Relaxed surfaces of CuTe2Al3Sb2 (P-4m2)

Miller indices refer to the conventional cell with roughly a = 4.3 Å, c = 12.2 Å. A slab's termination, or an adsorbate's site, needn't be the most stable one. Unless it was free, the lattice is the bulk crystal's, which may come from another functional.

A (001) slab (3 Al, 1 Cu, 2 Sb and 2 Te atoms), relaxed in r2SCAN with the first 4 atoms held:
8
Lattice="4.3191 0 0 0 4.3191 0 0 0 25.0538" pbc="T T F"
Al 2.16 2.16 10.132
Sb 2.16 0 11.678
Al 0 0 13.237
Sb 0 2.16 14.796
Cu 0 0 7.472
Te 0 2.16 8.463
Al 2.16 2.16 16.415
Te 2.16 0 17.894
